Relaxed structures: R-3m HgIn(11-20) on Pa-3 PdSb2(100)

3 cells of HgIn(11-20) on 2 of PdSb2(100), with [1-100] along [010]; the film is strained by +2.2% and +0.1% in the plane and −1.6% along its normal. The learned potential PET-MAD placed the film on the substrate, for up to three pairs of terminations. DFT then relaxed up to 6 Å on each side of the interface, with the rest of the substrate held and the rest of the film rigid, and the same atoms of each slab alone.

The interface (21 Hg, 21 In, 16 Pd and 32 Sb atoms), relaxed in r2SCAN+rVV10:
90
Lattice="6.4948 0 0 0 12.9896 0 0 0 38.4" pbc="T T F"
Sb 5.55 1.539 7.287
Sb 4.185 4.782 7.284
Sb 5.55 8.034 7.287
Sb 4.185 11.276 7.284
Pd 3.288 0.562 8.249
Pd 3.288 7.057 8.249
Pd 6.447 3.813 8.256
Pd 6.447 10.308 8.256
Sb 2.402 2.986 8.656
Sb 0.84 6.236 8.656
Sb 2.402 9.48 8.656
Sb 0.84 12.731 8.656
Sb 5.604 2.385 10.361
Sb 4.138 5.631 10.357
Sb 5.604 8.88 10.361
Sb 4.138 12.126 10.357
Pd 0.025 0.019 11.202
Pd 3.223 3.265 11.2
Pd 0.025 6.514 11.202
Pd 3.223 9.76 11.2
Sb 2.426 0.821 11.996
Sb 0.821 4.068 11.996
Sb 2.426 7.316 11.996
Sb 0.821 10.563 11.996
Sb 5.679 0.782 13.628
Sb 4.049 4.029 13.634
Sb 5.672 7.279 13.633
Sb 4.054 10.53 13.633
Pd 6.476 3.206 14.413
Pd 3.24 6.458 14.415
Pd 6.477 9.707 14.416
Pd 3.256 12.956 14.415
Sb 2.404 2.37 15.21
Sb 0.818 5.603 15.212
Sb 2.402 8.866 15.2
Sb 0.832 12.113 15.195
Sb 5.709 2.474 16.918
Sb 4.021 5.723 16.884
Sb 5.693 8.979 16.911
Sb 4.037 12.214 16.899
Pd 6.487 0.014 17.598
Pd 3.248 3.28 17.615
Pd 6.466 6.517 17.578
Pd 3.237 9.778 17.582
Sb 2.318 7.439 18.426
Sb 2.344 0.934 18.459
Sb 0.887 4.19 18.488
Sb 0.886 10.655 18.476
In 4.33 4.072 19.949
In 5.343 0.26 20.003
Hg 5.22 6.975 20.07
Hg 4.007 10.369 20.164
Hg 0.501 2.512 21.028
In 0.309 9.202 20.999
Hg 2.293 6.42 21.207
In 2.541 0.113 21.353
In 6.321 5.22 22.312
Hg 3.483 2.743 22.397
Hg 6.439 11.832 22.366
In 3.089 9.064 22.564
In 2.73 5.165 23.947
Hg 4.877 7.196 23.901
Hg 0.616 2.841 24.004
Hg 2.803 11.647 23.986
In 4.971 0.777 24.051
In 0.39 9.315 24.111
In 1.904 0.896 25.729
Hg 4.069 3.061 25.729
In 6.234 5.226 25.729
Hg 1.904 7.391 25.729
In 4.069 9.555 25.729
Hg 6.234 11.72 25.729
In 5.142 0.889 27.44
In 2.977 5.219 27.44
In 0.812 9.549 27.44
Hg 0.808 3.056 27.456
Hg 5.137 7.386 27.456
Hg 2.973 11.715 27.456
In 1.9 0.898 29.213
In 6.23 5.227 29.213
In 4.065 9.557 29.213
Hg 4.064 3.062 29.251
Hg 1.899 7.392 29.251
Hg 6.229 11.722 29.251
In 5.139 0.896 30.93
In 2.974 5.226 30.93
In 0.81 9.556 30.93
Hg 0.812 3.058 31.092
Hg 5.142 7.388 31.092
Hg 2.977 11.718 31.092

The strained slab of R-3m HgIn(11-20) alone (21 Hg and 21 In atoms), relaxed in r2SCAN+rVV10:
42
Lattice="6.4948 0 0 0 12.9896 0 0 0 25.6" pbc="T T F"
Hg 1.52 3.398 7.171
In 4.852 3.746 7.218
Hg 4.14 6.556 7.64
In 2.413 0.563 8.142
In 5.687 0.953 8.3
Hg 4.117 11.103 8.352
Hg 1.322 6.138 8.468
In 6.033 8.663 8.5
In 2.661 8.77 9.436
Hg 0.463 11.514 9.39
Hg 3.434 2.84 9.809
In 5.813 4.715 10.109
Hg 0.704 2.2 10.777
Hg 4.649 7.246 11.119
In 2.469 5.142 11.285
Hg 2.716 11.474 11.294
In 4.765 0.573 11.41
In 0.338 9.262 11.519
In 1.827 0.833 13.066
Hg 3.992 2.998 13.066
In 6.157 5.163 13.066
Hg 1.827 7.327 13.066
In 3.992 9.492 13.066
Hg 6.157 11.657 13.066
In 5.064 0.826 14.776
Hg 0.73 2.993 14.792
In 2.899 5.156 14.776
Hg 5.06 7.322 14.792
In 0.735 9.486 14.776
Hg 2.895 11.652 14.792
In 1.823 0.835 16.549
In 6.153 5.164 16.549
In 3.988 9.494 16.549
Hg 3.987 2.999 16.587
Hg 1.822 7.329 16.587
Hg 6.152 11.659 16.587
In 5.062 0.833 18.266
In 2.897 5.163 18.266
In 0.732 9.493 18.266
Hg 0.735 2.995 18.428
Hg 5.065 7.325 18.428
Hg 2.9 11.655 18.428
